Relaxed structures: P4132 Ta3Al2C(110) on Fm-3m Au(110)

1 cell of Ta3Al2C(110) on 6 of Au(110), with [001] along [1-1-1]; the film is strained by +1.1% and +1.1% in the plane and −0.5% along its normal. The learned potential PET-MAD placed the film on the substrate, for up to three pairs of terminations. DFT then relaxed up to 6 Å on each side of the interface, with the rest of the substrate held and the rest of the film rigid, and the same atoms of each slab alone.

The strained slab of P4132 Ta3Al2C(110) alone (24 Al, 12 C and 36 Ta atoms), relaxed in r2SCAN+rVV10:
72
Lattice="5.8147 4.1116 0 -5.8147 8.2232 0 0 0 28" pbc="T T F"
Al 2.846 4.997 6.978
Al 1.868 7.421 6.979
Ta -1.938 10.187 7.25
Ta 0.838 10.457 7.25
Ta -0.988 2.73 7.983
Ta -0.112 5.576 7.983
Al -2.36 7.493 7.983
Al -4.542 9.034 8.004
Al 1.696 3.366 8.633
Al -2.795 4.943 8.632
C -0.55 10.321 8.772
Ta 4.529 4.189 9.087
Ta 0.185 8.23 9.088
Ta 2.358 6.21 9.54
C -1.287 2.13 9.966
C 0.187 6.177 9.965
Ta -4.647 6.852 9.961
Ta -2.266 9.677 9.961
Ta -0.55 4.153 10.432
Ta 0.679 1.441 10.801
Ta -1.779 6.867 10.8
Al 2.363 3.791 11.181
C -3.457 8.265 11.186
Al 2.352 8.627 11.18
Al -0.143 9.064 11.889
Al -0.956 11.577 11.888
Ta 0.873 6.227 12.04
Ta 3.84 6.193 12.04
Ta -3.95 6.865 12.826
Ta -2.962 9.663 12.827
Al 0.492 3.354 12.976
Al -1.593 4.958 12.973
Al 0.085 0.855 13.666
C 2.355 6.212 13.68
Al -1.185 7.453 13.669
Ta 3.108 4.156 14.074
Ta 1.605 8.263 14.077
Ta -0.548 10.32 14.465
Ta -1.742 2.756 14.912
Ta 0.642 5.555 14.915
C -4.186 6.212 14.912
C -2.727 10.32 14.913
Ta -3.458 8.266 15.358
Ta 1.137 2.76 15.747
Ta -2.238 5.553 15.751
C -0.552 4.155 16.147
Al 5.244 4.51 16.14
Al -0.532 7.915 16.144
Al 2.769 4.976 16.854
Al 1.943 7.44 16.853
Ta -2.018 10.304 16.988
Ta 0.916 10.342 16.988
Ta -1.054 2.755 17.774
Ta -0.05 5.551 17.772
Al -2.412 7.459 17.88
Al -4.507 9.075 17.877
Al 1.723 3.349 18.588
Al -2.829 4.958 18.587
C -0.553 10.325 18.699
Ta 4.514 4.162 19.014
Ta 0.195 8.259 19.016
Ta 2.356 6.21 19.447
Ta -4.631 6.888 19.835
Ta -2.291 9.644 19.834
C -1.265 2.045 19.955
C 0.157 6.261 19.953
Ta -0.557 4.155 20.206
Ta 0.723 1.47 20.494
Ta -1.829 6.843 20.495
C -3.462 8.267 20.918
Al 2.41 3.732 21.011
Al 2.301 8.686 21.007

The interface (24 Al, 48 Au, 12 C and 36 Ta atoms), relaxed in r2SCAN+rVV10:
120
Lattice="5.8147 4.1116 0 -5.8147 8.2232 0 0 0 38.4" pbc="T T F"
Au -1.448 2.052 6.536
Au 1.46 2.052 6.536
Au -4.355 6.164 6.536
Au -1.448 6.164 6.536
Au 1.46 6.164 6.536
Au -1.448 10.275 6.536
Au -2.903 4.108 7.795
Au 0.005 4.108 7.795
Au 2.912 4.108 7.795
Au -5.81 8.22 7.795
Au -2.903 8.219 7.795
Au 0.005 8.22 7.795
Au -1.45 2.054 9.379
Au 1.458 2.054 9.379
Au -4.357 6.166 9.379
Au -1.45 6.166 9.379
Au 1.458 6.166 9.379
Au -1.45 10.278 9.379
Au 0.002 0.001 10.793
Au -2.906 4.112 10.793
Au 0.002 4.112 10.793
Au 2.909 4.112 10.793
Au -2.906 8.224 10.793
Au 0.001 8.224 10.793
Au 1.457 6.209 12.169
Au 1.459 2.005 12.285
Au -1.375 2.061 12.257
Au -1.507 6.169 12.29
Au 1.426 10.245 12.281
Au -1.523 10.318 12.276
Au 0.036 4.108 13.603
Au -0.212 8.245 13.634
Au -2.829 4.141 13.715
Au 3.037 4.295 13.673
Au -3.03 8.2 13.723
Au -0.041 11.788 14.099
Au 1.278 6.292 14.89
Au -0.981 1.797 15.145
Au 1.881 2.427 15.177
Au 1.205 9.671 15.508
Au -1.86 6.315 15.62
Au -1.538 9.236 16.027
Au -4.171 8.181 16.339
Au 0.077 4.252 16.358
Au 3.058 7.724 16.479
Au 2.689 5.001 17.043
Au -0.897 11.648 17.05
Au 0.299 7.372 17.238
Ta -0.581 2.158 17.962
Ta 2.406 2.156 17.988
Al -1.618 5.107 18.117
Al -2.326 7.652 18.051
Al 0.916 4.575 18.814
Al -4.899 8.038 18.807
C 0.916 8.409 19.075
Ta 2.572 7.005 19.246
Ta -0.744 9.776 19.231
Ta 3.834 4.28 19.608
C -1.265 2.221 19.99
C 3.088 2.247 19.995
Ta -3.633 5.749 19.971
Ta -0.333 6.927 20.005
Ta 0.904 2.204 20.466
Ta -1.25 4.26 20.833
Ta -2.73 8.418 20.82
Al 1.542 5.092 21.262
C -1.993 6.339 21.279
Al 0.288 11.685 21.259
Al 1.956 7.589 21.963
Al -0.131 9.194 21.962
Ta 3.352 2.866 22.085
Ta 4.288 5.685 22.087
Ta -3.474 6.331 22.877
Ta -0.517 6.34 22.887
Al 1.325 0.97 23.033
Al 0.504 3.466 23.031
Al -1.984 3.919 23.721
C 3.822 4.274 23.735
Al -2.002 8.746 23.724
Ta 2.135 5.669 24.129
Ta -0.309 11.106 24.132
Ta 0.913 8.391 24.52
Ta -0.801 1.563 24.967
Ta 2.632 2.878 24.97
C -4.173 6.33 24.967
C 0.187 6.336 24.968
Ta -1.993 6.331 25.413
Ta 0.161 4.276 25.802
Ta -4.145 8.386 25.806
C 0.915 2.219 26.199
Al 3.188 7.576 26.208
Al -1.355 9.197 26.211
Al 4.862 3.473 26.905
Al 2.776 5.083 26.905
Ta 0.407 6.992 27.058
Ta 1.422 9.784 27.059
Ta -0.567 2.236 27.841
Ta 2.392 2.203 27.841
Al -1.565 5.071 27.945
Al -2.422 7.591 27.95
Al 0.933 4.662 28.728
Al -4.922 8 28.729
C 0.915 8.386 28.67
Ta 2.612 7.027 29.015
Ta -0.786 9.749 29.021
Ta 3.819 4.276 29.398
C -1.289 2.174 29.895
C 3.111 2.267 29.898
Ta -3.837 5.608 30.049
Ta -0.154 7.051 30.048
Ta 0.908 2.217 30.365
Ta -1.273 4.28 30.618
Ta -2.713 8.38 30.617
C -1.994 6.329 30.773
Al 1.501 4.951 31.341
Al 0.324 11.807 31.334
Ta 3.469 2.868 31.823
Ta 4.175 5.665 31.819
Al 2.079 7.551 31.839
Al -0.246 9.215 31.844

The strained slab of P4132 Ta3Al2C(110) alone (24 Al, 12 C and 36 Ta atoms), relaxed in r2SCAN+rVV10:
72
Lattice="5.8147 4.1116 0 -5.8147 8.2232 0 0 0 26.88" pbc="T T F"
Ta 2.326 2.1 6.592
Ta -0.518 2.342 6.592
Al -1.591 4.971 6.55
Al -2.414 7.693 6.551
Al 1.047 4.624 7.069
Al -5.053 8.04 7.068
C 0.904 8.389 7.574
Ta 2.602 7.023 7.768
Ta -0.793 9.754 7.768
Ta 3.812 4.277 8
Ta -3.667 5.76 8.386
Ta -0.339 6.905 8.386
C -1.231 2.211 8.51
C 3.04 2.232 8.511
Ta 0.904 2.221 9.021
Ta -1.3 4.279 9.353
Ta -2.706 8.387 9.353
Al 1.513 5.082 9.678
C -2.003 6.333 9.709
Al 0.296 11.695 9.678
Al 1.938 7.577 10.43
Al -0.13 9.201 10.431
Ta 3.354 2.869 10.56
Ta 4.269 5.684 10.56
Ta -3.478 6.311 11.336
Ta -0.528 6.354 11.337
Al 1.31 0.957 11.515
Al 0.5 3.483 11.514
Al -1.994 3.92 12.192
C 3.813 4.275 12.205
Al -2.011 8.747 12.195
Ta 2.126 5.67 12.599
Ta -0.318 11.107 12.603
Ta 0.904 8.392 12.991
Ta -0.81 1.563 13.437
Ta 2.623 2.879 13.441
C -4.182 6.331 13.437
C 0.178 6.337 13.438
Ta -2.002 6.332 13.884
Ta 0.152 4.277 14.273
Ta -4.154 8.387 14.277
C 0.905 2.22 14.669
Al 3.179 7.577 14.679
Al -1.364 9.198 14.682
Al 4.853 3.474 15.376
Al 2.767 5.084 15.376
Ta 0.398 6.993 15.529
Ta 1.413 9.784 15.53
Ta -0.576 2.237 16.312
Ta 2.383 2.204 16.312
Al -1.574 5.072 16.416
Al -2.431 7.592 16.421
C 0.906 8.386 17.14
Al 0.924 4.662 17.198
Al -4.931 8.001 17.2
Ta 2.602 7.027 17.486
Ta -0.795 9.75 17.491
Ta 3.81 4.277 17.868
C -1.298 2.175 18.366
C 3.102 2.267 18.369
Ta -3.847 5.609 18.52
Ta -0.164 7.051 18.519
Ta 0.899 2.217 18.836
Ta -1.282 4.281 19.088
Ta -2.722 8.381 19.088
C -2.004 6.33 19.244
Al 1.492 4.952 19.812
Al 0.315 11.808 19.805
Ta 3.46 2.869 20.293
Ta 4.166 5.665 20.289
Al 2.07 7.552 20.31
Al -0.255 9.216 20.315

The interface (24 Al, 48 Au, 12 C and 36 Ta atoms), relaxed in r2SCAN+rVV10:
120
Lattice="5.8147 4.1116 0 -5.8147 8.2232 0 0 0 40.32" pbc="T T F"
Au -1.448 2.052 7.368
Au 1.46 2.052 7.368
Au -4.355 6.164 7.368
Au -1.448 6.164 7.368
Au 1.46 6.164 7.368
Au -1.448 10.275 7.368
Au -2.903 4.108 8.627
Au 0.005 4.108 8.627
Au 2.912 4.108 8.627
Au -5.81 8.22 8.627
Au -2.903 8.219 8.627
Au 0.005 8.22 8.627
Au -1.45 2.054 10.21
Au 1.458 2.054 10.21
Au -4.357 6.166 10.21
Au -1.45 6.166 10.21
Au 1.458 6.166 10.21
Au -1.45 10.278 10.21
Au 0.002 0.001 11.625
Au -2.906 4.112 11.625
Au 0.002 4.112 11.625
Au 2.909 4.112 11.625
Au -2.906 8.224 11.625
Au 0.001 8.224 11.625
Au 4.318 6.173 13.02
Au 1.464 2.037 13.057
Au -1.475 6.186 13.125
Au 1.434 6.175 13.123
Au -1.386 10.243 13.157
Au 1.471 10.23 13.151
Au 2.864 3.949 14.486
Au -0.119 4.179 14.451
Au -5.713 8.244 14.461
Au -2.827 8.228 14.505
Au 2.842 8.247 14.625
Au 0.024 8.15 14.658
Au 4.138 6.029 15.765
Au 1.082 2.163 15.96
Au 1.357 5.983 16.101
Au -0.765 10.425 16.119
Au -3.735 6.295 16.266
Au -1.043 6.934 16.977
Au -0.629 4.135 17.187
Au -2.878 8.896 17.169
Au 2.936 3.795 17.271
Au 0.732 8.901 18.044
Au -0.398 0.98 18.11
Au 2.974 6.859 18.189
Al -2.475 5.351 18.541
Al -1.014 10.805 18.7
Ta 0.512 5.906 19.161
Ta 2.016 1.863 19.372
C 1.271 3.893 19.353
Ta -1.729 7.97 19.616
Ta -0.591 3.191 19.955
Ta 3.103 4.634 19.982
C 0.468 7.884 20.047
C -3.858 8.03 20.04
Ta 1.282 10.111 20.485
Ta 0.081 0.447 20.906
Ta 2.385 7.319 20.927
Al -1.711 5.564 21.15
Al -1.642 10.451 21.225
C 4.173 5.979 21.286
Al 1.659 2.678 22.002
Al 0.804 5.16 21.956
Ta -0.191 8.052 22.144
Ta -3.13 8.036 22.153
Ta -1.159 3.272 22.889
Ta 3.644 4.59 22.898
Al -3.513 5.175 23.042
Al 0.201 10.881 23.051
Al 1.868 6.781 23.748
Al 0.61 1.05 23.762
C -1.661 8.032 23.77
Ta -0.908 5.981 24.156
Ta -2.411 10.087 24.16
Ta 1.251 3.921 24.548
C -0.928 3.922 24.995
C 3.428 3.925 24.994
Ta -3.374 7.379 24.998
Ta 0.057 8.693 24.994
Ta 4.155 5.979 25.441
Ta -2.879 4.584 25.83
Ta -0.44 11.489 25.834
Al 1.255 1.514 26.239
Al 1.241 6.337 26.236
C 1.247 10.091 26.227
Al -1.247 6.78 26.933
Al -2.069 9.284 26.933
Ta -0.232 3.921 27.081
Ta 2.731 3.928 27.082
Ta -4.074 7.382 27.86
Ta 0.754 8.687 27.86
Al -0.611 1.063 28.005
Al 3.108 6.784 28
C 1.247 3.925 28.735
Al -2.286 5.169 28.711
Al -1.034 10.9 28.713
Ta 1.992 1.882 29.086
Ta 0.503 5.965 29.083
Ta -1.658 8.035 29.467
C -3.808 8.026 29.924
C 0.49 8.044 29.921
Ta -0.484 3.258 29.952
Ta 2.979 4.588 29.952
Ta 1.246 10.09 30.357
Ta 0.058 0.458 30.774
Ta 2.438 7.392 30.768
Al -1.664 5.656 31.234
C 4.152 5.98 31.178
Al -1.667 10.419 31.235
Ta -0.166 7.961 31.892
Ta -3.16 8.116 31.897
Al 1.589 2.631 32.016
Al 0.898 5.21 31.986
Ta -1.135 3.216 32.664
Ta 3.614 4.634 32.664
Al -3.579 5.061 32.914
Al 0.259 11.001 32.909

The strained slab of P4132 Ta3Al2C(110) alone (24 Al, 12 C and 36 Ta atoms), relaxed in r2SCAN+rVV10:
72
Lattice="5.8147 4.1116 0 -5.8147 8.2232 0 0 0 28" pbc="T T F"
Al -2.193 5.164 7.002
Al -1.116 10.882 7.002
C 1.253 3.911 7.127
Ta 2.065 1.892 7.523
Ta 0.441 5.93 7.522
Ta -1.655 8.023 7.769
C -3.874 8.04 8.017
C 0.565 8.005 8.017
Ta -0.453 3.263 8.143
Ta 2.959 4.559 8.143
Ta 1.253 10.079 8.504
Ta 0.047 0.464 8.958
Ta 2.458 7.358 8.958
C 4.16 5.968 9.304
Al -1.642 5.622 9.427
Al -1.667 10.424 9.427
Al 1.663 2.664 10.113
Al 0.843 5.158 10.113
Ta -3.14 8.04 10.218
Ta -0.17 8.006 10.217
Ta -1.152 3.234 11.011
Ta 3.658 4.59 11.01
Al -3.532 5.165 11.133
Al 0.221 10.883 11.134
Al 1.897 6.789 11.85
C -1.655 8.023 11.843
Al 0.608 1.035 11.852
Ta -0.904 5.969 12.251
Ta -2.407 10.076 12.254
Ta 1.255 3.91 12.642
C -0.924 3.91 13.09
C 3.432 3.913 13.089
Ta -3.37 7.368 13.092
Ta 0.061 8.681 13.088
Ta 4.159 5.968 13.535
Ta -2.875 4.573 13.924
Ta -0.436 11.478 13.928
Al 1.259 1.503 14.333
Al 1.246 6.326 14.33
C 1.252 10.08 14.321
Al -1.243 6.769 15.027
Al -2.065 9.272 15.027
Ta -0.228 3.91 15.175
Ta 2.735 3.917 15.176
Ta -4.07 7.37 15.954
Ta 0.758 8.675 15.954
Al -0.607 1.052 16.099
Al 3.112 6.772 16.095
C 1.251 3.914 16.829
Al -2.282 5.158 16.805
Al -1.03 10.888 16.807
Ta 1.996 1.87 17.18
Ta 0.507 5.953 17.178
Ta -1.654 8.023 17.561
Ta -0.48 3.247 18.046
Ta 2.983 4.577 18.046
C -3.804 8.015 18.018
C 0.494 8.032 18.015
Ta 1.25 10.079 18.451
Ta 0.062 0.447 18.868
Ta 2.442 7.381 18.862
Al -1.66 5.644 19.328
C 4.156 5.969 19.272
Al -1.662 10.408 19.329
Ta -0.162 7.95 19.987
Ta -3.156 8.104 19.991
Al 1.594 2.62 20.111
Al 0.902 5.199 20.081
Ta -1.13 3.204 20.758
Ta 3.618 4.623 20.759
Al 2.24 9.161 21.008
Al 0.264 10.99 21.003
